Relaxed structures from a DFT study of one Li atom on free-standing graphene with a four-atom hole (one C and its three neighbours) whose 6 rim atoms each carry one H

They can include metastable forms and reference structures, such as a clean host or a free molecule. Learned potentials proposed many of the starting structures, and made any amorphous part.

A slab (C68H6Li, net moment 1 μB), relaxed in r2SCAN+rVV10:
75
Lattice="14.7285 0 0 -7.3642 12.7552 0 0 0 14" pbc="T T F"
H -5.565 12.592 5.761
H -6.351 11.324 5.884
H 0.458 1.732 6.343
C 2.601 0.156 6.387
H 6.096 11.508 6.442
C 8.524 10.45 6.474
C 2.544 1.527 6.737
C 1.341 2.238 6.708
C -4.93 9.884 6.701
C -3.683 10.636 6.724
C -3.645 12.091 6.661
C 7.315 9.806 6.829
C 6.099 10.49 6.806
C 4.932 0.019 7.031
C -2.459 9.928 6.988
C 3.727 2.173 7.145
C -2.454 8.511 7.13
C 9.816 8.488 7.059
C -1.229 10.632 7.133
C 4.933 1.434 7.189
C 1.249 3.555 7.165
C -3.684 7.795 7.173
C 8.593 7.778 7.231
C 7.35 8.452 7.213
C 4.911 9.906 7.249
C -1.222 12.055 7.173
C 7.362 0.006 7.346
C -3.685 6.383 7.333
C -1.229 7.801 7.272
C -0.001 8.508 7.312
C -0.003 9.925 7.288
C 7.364 1.422 7.42
C 6.146 2.133 7.385
C 3.698 3.565 7.359
C 0.003 4.242 7.388
C 2.468 4.266 7.363
C -2.457 5.672 7.391
C -0.001 5.659 7.396
C 9.82 5.674 7.418
C -1.23 6.381 7.366
C 1.228 6.381 7.414
C 8.595 6.375 7.405
C 1.228 7.798 7.399
C 6.129 7.778 7.416
C 2.454 8.507 7.446
C 4.906 8.492 7.427
C 2.463 9.932 7.449
C 1.225 10.636 7.403
C 1.226 12.053 7.426
C 8.583 2.134 7.519
C 6.141 3.549 7.486
C 8.589 3.55 7.527
C -2.461 4.261 7.517
C 4.919 4.262 7.497
C 7.364 4.257 7.525
C 9.813 4.262 7.511
C 2.455 5.676 7.478
C 7.365 5.67 7.503
C 3.681 6.381 7.545
C 6.136 6.37 7.523
C 3.678 7.796 7.513
C 3.691 10.639 7.463
C 9.809 0.008 7.557
C 9.804 1.427 7.587
C -1.232 3.537 7.598
C 11.036 3.557 7.568
C 4.911 5.671 7.555
C 11.014 2.15 7.661
C 3.684 12.062 7.659
C 12.227 1.452 7.89
C 13.429 2.175 7.925
C 12.195 0.051 7.973
Li -5.16 11.535 8.108
H -0.393 1.64 8.171
H 5.744 12.295 8.239

A slab (C68H6Li, net moment 1 μB), relaxed in r2SCAN+rVV10:
75
Lattice="14.7285 0 0 -7.3642 12.7552 0 0 0 14" pbc="T T F"
H -6.184 11.39 5.612
C 8.581 10.427 6.088
H 6.114 11.544 6.096
C 7.336 9.812 6.379
C 6.114 10.509 6.408
C -4.908 9.876 6.482
H 0.412 1.632 6.747
C -3.687 10.63 6.685
C 7.355 8.449 6.8
C 9.832 8.476 6.81
C -3.69 12.069 6.817
C 2.513 0.081 6.899
C 8.596 7.765 6.899
C -2.465 9.929 6.873
C 4.926 9.92 6.861
H -5.821 12.38 6.922
C 4.919 0.013 6.953
C 2.506 1.47 7.012
C 1.302 2.18 7.008
C -3.67 7.791 7.005
C 6.129 7.78 7.016
C -2.448 8.506 6.984
C 4.909 8.5 7.03
C -1.227 10.637 6.985
C -1.221 12.057 6.994
C 7.369 0.009 7.103
C 4.928 1.429 7.085
C 3.725 2.164 7.122
C 8.595 6.368 7.113
C -1.223 7.801 7.135
C 0.004 8.51 7.137
C 0.004 9.93 7.089
C 2.48 9.94 7.147
C 1.236 10.641 7.145
C 3.71 10.648 7.127
C 7.369 1.426 7.169
C 6.15 2.136 7.167
C 3.699 3.568 7.226
C 6.143 3.552 7.224
C 4.922 4.269 7.245
C 7.366 4.258 7.237
C 4.914 5.679 7.248
C 7.365 5.67 7.18
C 9.821 5.674 7.203
C -3.68 6.382 7.174
C 6.139 6.376 7.168
C 1.233 7.804 7.197
C 3.686 7.804 7.179
C 2.462 8.514 7.16
C 1.234 12.058 7.16
C 9.819 0.013 7.291
C 8.586 2.137 7.263
C 1.236 3.545 7.272
C 8.589 3.552 7.274
C 2.468 4.269 7.296
C 9.812 4.266 7.307
C -2.455 5.677 7.296
C 0 5.667 7.347
C 2.461 5.682 7.31
C -1.227 6.387 7.277
C 1.23 6.386 7.28
C 3.688 6.39 7.262
C 9.808 1.43 7.35
C 11.031 3.564 7.433
C -0.005 4.251 7.448
C 3.699 12.069 7.377
C 11.008 2.155 7.501
C 12.26 4.271 7.453
C -1.25 3.553 7.647
C 12.193 0.049 7.761
C 12.204 1.453 7.794
C 13.381 2.198 7.999
H 5.75 12.287 7.989
Li 8.542 9.734 8.219
H -0.486 1.679 8.388

A slab (C68H6Li, net moment 1 μB), relaxed in r2SCAN+rVV10:
75
Lattice="14.7285 0 0 -7.3642 12.7552 0 0 0 14" pbc="T T F"
H -6.154 11.429 5.61
C 8.601 10.454 6.063
H 6.147 11.587 6.127
C 7.367 9.834 6.321
C 6.136 10.536 6.371
C -4.91 9.885 6.464
C -4.896 8.482 6.735
C 7.376 8.454 6.689
C -3.687 10.628 6.666
H 0.406 1.603 6.799
C 8.609 7.769 6.79
C -2.463 9.927 6.825
C 4.923 9.933 6.769
C -3.685 12.061 6.811
C 4.922 0.01 6.887
C -3.672 7.793 6.913
C 6.139 7.779 6.868
C -2.448 8.505 6.914
C 4.908 8.501 6.905
C -1.225 10.636 6.925
C -1.218 12.054 6.916
C 7.373 0.008 7.003
C 2.516 0.062 6.957
C 4.93 1.428 6.986
C 7.373 1.426 7.039
C 2.506 1.455 7.004
C 6.152 2.136 7.029
C 1.3 2.163 7.015
C 3.726 2.158 7.035
C 7.371 5.668 7.01
C 6.143 6.372 7.005
C 8.6 6.368 6.959
C 0.006 9.929 7.02
C 8.588 2.137 7.126
C 3.699 3.564 7.105
C 6.145 3.551 7.061
C 8.592 3.552 7.117
C 4.922 4.267 7.088
C 7.369 4.257 7.064
C 4.916 5.677 7.088
C 9.824 5.672 7.059
C -3.678 6.381 7.057
C 3.689 6.386 7.126
C -1.225 7.799 7.056
C 1.231 7.802 7.108
C 3.684 7.802 7.061
C 0.004 8.509 7.062
C 2.461 8.514 7.066
C 2.48 9.94 7.07
C 1.237 10.639 7.071
C 3.709 10.653 7.064
C 1.236 12.058 7.074
H -5.799 12.333 7.088
C 9.818 0.015 7.21
C 9.808 1.432 7.246
C 1.234 3.54 7.222
C 2.467 4.264 7.196
C 9.813 4.265 7.161
C -2.455 5.677 7.192
C 2.461 5.678 7.196
C -1.227 6.386 7.19
C 1.23 6.382 7.186
C 11.03 3.566 7.319
C -0.001 5.664 7.266
C 3.699 12.074 7.324
C 11.005 2.159 7.412
C -0.005 4.25 7.389
C 12.258 4.272 7.356
C -1.257 3.557 7.59
C 12.18 0.059 7.725
C 12.192 1.464 7.747
C 13.364 2.212 7.97
H 5.748 12.316 7.951
Li 6.383 9.542 8.333
H -0.515 1.698 8.39

A slab (C68H6Li, net moment 1 μB), relaxed in r2SCAN+rVV10:
75
Lattice="14.7285 0 0 -7.3642 12.7552 0 0 0 14" pbc="T T F"
H -6.126 11.443 5.6
Li 12.713 2.51 5.829
C 8.62 10.447 6.013
H 6.173 11.551 6.015
C 7.385 9.805 6.234
C 6.162 10.498 6.259
C -4.887 9.861 6.379
C 8.627 7.739 6.631
C 7.395 8.424 6.551
C -4.876 8.45 6.598
C -3.661 10.594 6.573
C 6.167 7.748 6.711
C -2.432 9.891 6.688
C 4.962 9.892 6.655
C -3.654 12.023 6.741
C -1.189 12.016 6.732
C -2.41 12.728 6.735
C 4.963 1.389 6.816
C 7.399 1.387 6.823
C 6.182 2.098 6.821
C 7.395 5.633 6.812
C 6.169 6.338 6.813
C 8.624 6.335 6.775
C -3.651 7.76 6.764
C -2.422 8.469 6.771
C 4.946 8.466 6.758
C 0.034 9.892 6.845
C -1.195 10.598 6.759
C 0.037 12.725 6.795
C 3.758 2.115 6.909
C 8.615 2.099 6.912
C 6.171 3.514 6.852
C 8.617 3.513 6.909
C 4.949 4.229 6.9
C 7.394 4.22 6.852
C 4.945 5.639 6.9
C 9.848 5.639 6.881
C -3.653 6.349 6.898
C -1.196 7.765 6.916
C 3.72 7.765 6.892
C 0.033 8.474 6.907
C 2.494 8.475 6.898
C 2.508 9.903 6.893
C 1.265 10.6 6.883
C 3.738 10.614 6.906
C 1.263 12.015 6.873
C 2.557 0.008 6.983
C 2.545 1.406 6.988
H 0.462 1.501 7.048
C 3.726 3.523 6.961
C 9.836 4.23 6.975
C 3.717 6.348 6.954
C 1.263 7.763 6.956
C 2.478 12.726 7.024
C 9.827 1.387 7.053
C 1.345 2.108 7.092
C 2.495 4.223 7.087
C 2.491 5.639 7.055
C -2.428 5.652 7.061
C 1.259 6.345 7.06
C -1.197 6.353 7.071
C 1.266 3.494 7.202
C 11.047 3.532 7.177
C 0.027 5.627 7.173
C 3.717 12.03 7.177
H -5.732 12.267 7.227
C 11.02 2.115 7.267
C -2.446 4.247 7.255
C 0.024 4.218 7.349
C 12.192 0.006 7.621
C -1.237 3.535 7.564
C 12.198 1.414 7.665
C 13.357 2.182 7.947
H 5.729 12.243 7.916
H -0.546 1.665 8.4

A slab (C68H6Li, net moment 1 μB), relaxed in r2SCAN+rVV10:
75
Lattice="14.7285 0 0 -7.3642 12.7552 0 0 0 14" pbc="T T F"
H 6.142 11.544 5.732
H -6.153 11.561 5.823
Li 0.057 2.485 5.878
C 6.128 10.499 6.005
C 7.358 9.828 6.095
C 8.586 10.508 6.065
C 7.356 8.428 6.325
C 4.911 9.879 6.321
C 7.352 1.383 6.436
C 6.125 7.742 6.398
C 8.586 7.744 6.42
C 4.898 8.456 6.427
C -4.931 9.885 6.395
C -0.012 12.718 6.447
C 6.136 2.095 6.493
C 8.57 2.095 6.468
C 6.131 3.509 6.502
C 8.58 3.509 6.487
C 7.355 4.215 6.464
C 7.355 5.629 6.46
C 6.126 6.332 6.467
C 8.585 6.333 6.478
C 9.811 8.459 6.474
C 2.455 9.888 6.537
C 1.216 10.592 6.542
C 3.681 10.597 6.518
C -1.236 12.009 6.515
C 1.212 12.008 6.476
C 4.922 1.386 6.633
C 9.786 1.384 6.572
C 4.907 4.222 6.603
C 9.805 4.221 6.584
C 4.9 5.632 6.566
C 9.811 5.632 6.572
C 3.674 6.339 6.64
C -3.694 7.757 6.6
C 3.674 7.756 6.56
C -2.467 8.466 6.625
C 2.446 8.464 6.583
C -2.477 9.891 6.598
C -0.011 9.885 6.591
C -3.703 10.602 6.607
C -1.238 10.594 6.579
C -2.451 12.725 6.631
C 2.429 12.723 6.558
C 11.037 6.338 6.658
C -1.236 7.756 6.718
C 1.217 7.755 6.701
C -0.01 8.466 6.678
C 3.657 12.021 6.729
C 3.732 2.108 6.849
C 10.98 2.104 6.771
C 3.696 3.521 6.801
C 11.019 3.518 6.757
C -2.468 5.632 6.818
C 2.452 5.635 6.813
C -3.676 12.025 6.833
C 12.246 4.222 6.929
C -1.233 6.34 6.86
C 1.216 6.341 6.855
C 2.47 4.229 6.958
C -0.008 5.627 7.001
C 12.139 1.397 7.14
C 12.125 0.001 7.162
C 2.594 0.009 7.293
C 2.582 1.406 7.266
C -1.279 3.506 7.277
C 1.274 3.521 7.335
C -0.006 4.214 7.264
C 13.305 2.117 7.483
H 5.644 12.247 7.52
C 1.427 2.147 7.622
H -5.649 12.252 7.658
H -0.721 1.535 8.032
H 0.756 1.625 8.268

A slab (C68H6), relaxed in r2SCAN+rVV10:
74
Lattice="14.7285 0 0 -7.3642 12.7552 0 0 0 14" pbc="T T F"
H -5.614 12.382 5.63
H 0.42 1.67 6.045
C 2.603 0.093 6.094
C 2.534 1.477 6.345
C 1.32 2.19 6.347
C -3.655 12.074 6.484
C 4.931 0.011 6.739
C 3.726 2.152 6.708
C -3.684 10.642 6.67
C 4.934 1.428 6.795
C 1.239 3.525 6.772
C -4.921 9.921 6.815
C -2.462 9.93 6.807
H 6.19 11.609 6.803
C 3.697 3.551 6.879
C 2.464 4.25 6.907
C -3.681 7.788 6.879
C -2.456 8.503 6.89
C 9.82 8.492 6.865
C -1.225 10.631 6.894
C -1.222 12.05 6.902
C 7.364 0.002 7.038
C 7.364 1.419 7.045
C 6.148 2.131 6.956
C 6.141 3.545 7.003
C 0 4.22 7.022
C 4.917 4.254 6.997
C 7.364 4.251 7.045
C 0 5.642 7.023
C -2.456 5.66 7.018
C 2.456 5.66 7.037
C 7.364 5.664 7.037
C 9.819 5.663 7
C -1.228 6.368 7.018
C 1.228 6.368 7.029
C 8.594 6.365 6.998
C 11.047 6.371 6.956
C -1.229 7.79 6.974
C 8.597 7.776 6.96
C 0 8.501 7.022
C 7.363 8.456 7.012
C 0 9.921 7.025
C 7.362 9.865 6.996
C 6.147 10.553 7.005
C 8.576 10.554 6.979
C 8.58 2.131 7.134
C 8.587 3.545 7.088
C 9.812 4.254 7.084
C 4.909 5.663 7.069
C 3.681 6.371 7.1
C 6.134 6.364 7.065
C 1.229 7.79 7.069
C 6.131 7.776 7.078
C 11.033 3.551 7.193
C 12.266 4.249 7.152
C 3.681 7.788 7.163
C 2.456 8.503 7.15
C 4.908 8.492 7.166
C 2.463 9.929 7.231
C 4.92 9.921 7.196
C 1.224 10.631 7.157
H -6.201 11.613 7.163
C 1.222 12.05 7.164
C 9.798 0.01 7.323
C 9.796 1.427 7.281
C -1.237 3.523 7.274
C 11.005 2.151 7.359
C 3.685 10.641 7.357
C 3.66 12.071 7.553
C 12.202 1.472 7.698
C 13.415 2.186 7.689
C 12.137 0.086 7.932
H -0.41 1.663 7.976
H 5.636 12.367 8.37
